Relaxed structures: F-43m ScNiSb(110) on F-43m ZnS(110)

3 cells of ScNiSb(110) on 4 of ZnS(110), with [1-1-2] along [1-10]; the film is strained by +2.2% and +2.2% in the plane and −1.3% along its normal. The learned potential PET-MAD placed the film on the substrate, for up to three pairs of terminations. DFT then relaxed up to 6 Å on each side of the interface, with the rest of the substrate held and the rest of the film rigid, and the same atoms of each slab alone.

The interface (33 Ni, 40 S, 33 Sb, 33 Sc and 40 Zn atoms), relaxed in r2SCAN+rVV10:
179
Lattice="7.595 0 0 0 10.7409 0 0 0 53.76" pbc="T T F"
S 3.796 4.121 6.607
S 7.593 4.121 6.607
S 3.796 9.491 6.607
S 7.593 9.491 6.607
Zn 1.896 3.067 7.172
Zn 5.693 3.067 7.172
Zn 1.896 8.438 7.172
Zn 5.693 8.438 7.172
Zn 0.002 5.366 8.547
Zn 3.799 5.366 8.547
Zn 0.002 10.737 8.547
Zn 3.799 10.737 8.547
S 1.9 1.343 8.649
S 5.697 1.343 8.649
S 1.9 6.714 8.649
S 5.697 6.714 8.649
S 0.001 4.047 10.506
S 3.799 4.047 10.506
S 0.001 9.418 10.506
S 3.799 9.418 10.506
Zn 1.9 2.696 10.555
Zn 5.697 2.696 10.555
Zn 1.9 8.066 10.555
Zn 5.697 8.066 10.555
Zn 0 0 12.426
Zn 3.798 0 12.426
S 1.899 1.343 12.426
S 5.696 1.343 12.426
Zn 0 5.37 12.426
Zn 3.798 5.37 12.426
S 1.899 6.713 12.426
S 5.696 6.713 12.426
Zn 1.899 2.685 14.324
Zn 5.696 2.685 14.324
S 0 4.028 14.324
S 3.798 4.028 14.324
Zn 1.899 8.056 14.324
Zn 5.696 8.056 14.324
S 0 9.398 14.324
S 3.798 9.398 14.324
Zn 0 0 16.223
Zn 3.798 0 16.223
S 1.899 1.343 16.223
S 5.696 1.343 16.223
Zn 0 5.37 16.223
Zn 3.798 5.37 16.223
S 1.899 6.713 16.223
S 5.696 6.713 16.223
Zn 1.899 2.685 18.122
Zn 5.696 2.685 18.122
S 0 4.028 18.122
S 3.798 4.028 18.122
Zn 1.899 8.056 18.122
Zn 5.696 8.056 18.122
S 0 9.398 18.122
S 3.798 9.398 18.122
Zn 3.734 0.114 19.948
Zn 0.055 -0.001 20.018
S 5.718 1.305 20.024
Zn 3.827 5.341 20.037
Zn 7.565 5.339 20.03
S 1.896 6.635 20.01
S 5.699 6.715 19.988
S 1.86 1.454 20.086
Zn 5.659 8.263 21.712
S 3.648 9.403 21.733
S 3.897 3.905 21.891
S 0.09 9.397 21.904
Zn 5.751 2.478 22.028
Zn 1.86 2.825 22.02
S 7.476 4.072 21.989
Zn 1.867 7.879 21.965
Zn 4.12 5.268 23.684
Zn 7.175 5.617 23.739
S 5.463 7.205 23.689
S 1.945 6.302 23.811
Zn 0.239 10.564 23.938
S 5.892 1.199 23.991
Zn 3.745 9.716 23.966
S 1.7 1.732 24.079
Ni 0.683 5.995 25.841
Sc 3.327 7.114 25.786
Sc 0.515 3.183 25.879
Sb 5.586 4.834 25.947
Ni 5.61 2.255 26.042
Sb 0.668 8.783 25.981
Sc 5.654 10.36 25.984
Sb 3.222 1.367 26.226
Ni 3.161 9.605 26.17
Sb 1.881 5.093 27.929
Ni 1.811 2.413 28.037
Ni 4.41 5.98 28.015
Sc 6.946 6.863 27.952
Sb 6.907 1.464 28.087
Sc 4.37 3.303 28.134
Sb 4.423 8.632 28.134
Ni 6.911 9.531 28.118
Sc 1.784 10.435 28.189
Ni 0.599 5.956 30.127
Sb 3.123 1.488 30.19
Ni 5.654 2.396 30.196
Sc 0.577 3.307 30.158
Sb 5.672 5.087 30.16
Sc 3.112 6.839 30.151
Sb 0.586 8.606 30.197
Ni 3.12 9.53 30.223
Sc 5.648 10.443 30.203
Sb 6.929 1.479 32.286
Ni 1.852 2.383 32.288
Sc 4.384 3.278 32.288
Sb 1.866 5.059 32.286
Ni 4.384 5.964 32.288
Sc 6.916 6.858 32.288
Sb 4.397 8.64 32.286
Ni 6.915 9.544 32.288
Sc 1.852 10.439 32.288
Sb 3.132 1.479 34.402
Ni 5.65 2.383 34.404
Sc 0.586 3.278 34.404
Sb 5.663 5.059 34.402
Ni 0.586 5.964 34.404
Sc 3.118 6.858 34.404
Sb 0.6 8.64 34.402
Ni 3.118 9.544 34.404
Sc 5.65 10.439 34.404
Sb 6.929 1.479 36.518
Ni 1.852 2.383 36.52
Sc 4.384 3.278 36.52
Sb 1.866 5.059 36.518
Ni 4.384 5.964 36.52
Sc 6.916 6.858 36.52
Sb 4.397 8.64 36.518
Ni 6.915 9.544 36.52
Sc 1.852 10.439 36.52
Sb 3.132 1.479 38.634
Ni 5.65 2.383 38.635
Sc 0.586 3.278 38.635
Sb 5.663 5.059 38.634
Ni 0.586 5.964 38.635
Sc 3.118 6.858 38.635
Sb 0.6 8.64 38.634
Ni 3.118 9.544 38.635
Sc 5.65 10.439 38.635
Sb 6.929 1.479 40.75
Sb 1.866 5.059 40.75
Sb 4.397 8.64 40.75
Ni 1.852 2.383 40.751
Sc 4.384 3.278 40.751
Ni 4.384 5.964 40.751
Sc 6.916 6.858 40.751
Ni 6.915 9.544 40.751
Sc 1.852 10.439 40.751
Sb 3.131 1.479 42.847
Ni 5.647 2.381 42.844
Sc 0.586 3.28 42.848
Sb 5.663 5.059 42.847
Ni 0.584 5.961 42.844
Sc 3.117 6.861 42.848
Sb 0.599 8.639 42.847
Ni 3.116 9.542 42.844
Sc 5.649 10.441 42.848
Ni 1.844 2.387 44.943
Ni 4.376 5.967 44.943
Ni 6.908 9.547 44.943
Sb 6.936 1.474 44.952
Sc 4.377 3.284 44.983
Sb 1.873 5.054 44.952
Sc 6.908 6.864 44.983
Sb 4.405 8.634 44.952
Sc 1.845 10.444 44.983
Ni 5.576 2.431 46.898
Ni 0.512 6.011 46.898
Ni 3.044 9.591 46.898
Sc 0.547 3.307 46.982
Sc 3.078 6.887 46.982
Sc 5.61 10.467 46.982
Sb 3.125 1.48 47.188
Sb 5.657 5.061 47.188
Sb 0.593 8.641 47.188

The strained slab of F-43m ScNiSb(110) alone (33 Ni, 33 Sb and 33 Sc atoms), relaxed in r2SCAN+rVV10:
99
Lattice="7.595 0 0 0 10.7409 0 0 0 34.56" pbc="T T F"
Sb 3.087 1.496 6.623
Sb 5.619 5.077 6.623
Sb 0.555 8.657 6.623
Sc 0.519 3.313 6.813
Sc 3.051 6.894 6.813
Sc 5.583 10.474 6.813
Ni 5.592 2.41 6.916
Ni 0.528 5.99 6.916
Ni 3.061 9.57 6.915
Sb 6.93 1.466 8.836
Ni 1.798 2.412 8.841
Sc 4.364 3.281 8.81
Sb 1.867 5.046 8.836
Ni 4.33 5.993 8.842
Sc 6.896 6.861 8.81
Sb 4.398 8.627 8.836
Ni 6.862 9.573 8.842
Sc 1.832 10.441 8.81
Sb 3.114 1.48 10.936
Ni 5.647 2.376 10.949
Sc 0.563 3.285 10.943
Sb 5.646 5.06 10.936
Ni 0.584 5.956 10.949
Sc 3.095 6.865 10.943
Sb 0.582 8.64 10.936
Ni 3.116 9.536 10.949
Sc 5.627 10.445 10.943
Sb 6.92 1.476 13.048
Ni 1.843 2.38 13.05
Sc 4.375 3.275 13.05
Sb 1.856 5.056 13.048
Ni 4.374 5.96 13.05
Sc 6.906 6.855 13.05
Sb 4.388 8.636 13.048
Ni 6.906 9.541 13.05
Sc 1.843 10.435 13.05
Sb 3.122 1.476 15.164
Ni 5.64 2.38 15.166
Sc 0.577 3.275 15.166
Sb 5.654 5.056 15.164
Ni 0.577 5.96 15.166
Sc 3.109 6.855 15.166
Sb 0.591 8.636 15.164
Ni 3.108 9.541 15.166
Sc 5.64 10.435 15.166
Sb 6.92 1.476 17.28
Ni 1.843 2.38 17.281
Sc 4.375 3.275 17.281
Sb 1.856 5.056 17.28
Ni 4.374 5.96 17.281
Sc 6.906 6.855 17.281
Sb 4.388 8.636 17.28
Ni 6.906 9.541 17.281
Sc 1.843 10.435 17.281
Sb 3.122 1.476 19.396
Ni 5.64 2.38 19.397
Sc 0.577 3.275 19.397
Sb 5.654 5.056 19.396
Ni 0.577 5.96 19.397
Sc 3.109 6.855 19.397
Sb 0.591 8.636 19.396
Ni 3.108 9.541 19.397
Sc 5.64 10.435 19.397
Sb 6.92 1.476 21.512
Ni 1.843 2.38 21.513
Sc 4.375 3.275 21.513
Sb 1.856 5.056 21.512
Ni 4.374 5.96 21.513
Sc 6.906 6.855 21.513
Sb 4.388 8.636 21.512
Ni 6.906 9.541 21.513
Sc 1.843 10.435 21.513
Sb 3.122 1.476 23.609
Ni 5.638 2.378 23.606
Sc 0.576 3.277 23.609
Sb 5.653 5.056 23.609
Ni 0.575 5.958 23.606
Sc 3.108 6.857 23.609
Sb 0.59 8.636 23.609
Ni 3.106 9.539 23.606
Sc 5.639 10.438 23.609
Sb 6.927 1.47 25.714
Ni 1.835 2.383 25.705
Sc 4.367 3.28 25.745
Sb 1.864 5.051 25.714
Ni 4.367 5.964 25.705
Sc 6.899 6.861 25.745
Sb 4.395 8.631 25.714
Ni 6.898 9.544 25.705
Sc 1.836 10.441 25.745
Ni 5.566 2.428 27.66
Sc 0.537 3.303 27.743
Ni 0.503 6.008 27.66
Sc 3.069 6.884 27.743
Ni 3.034 9.588 27.66
Sc 5.601 10.464 27.743
Sb 3.116 1.477 27.95
Sb 5.647 5.058 27.95
Sb 0.584 8.638 27.95
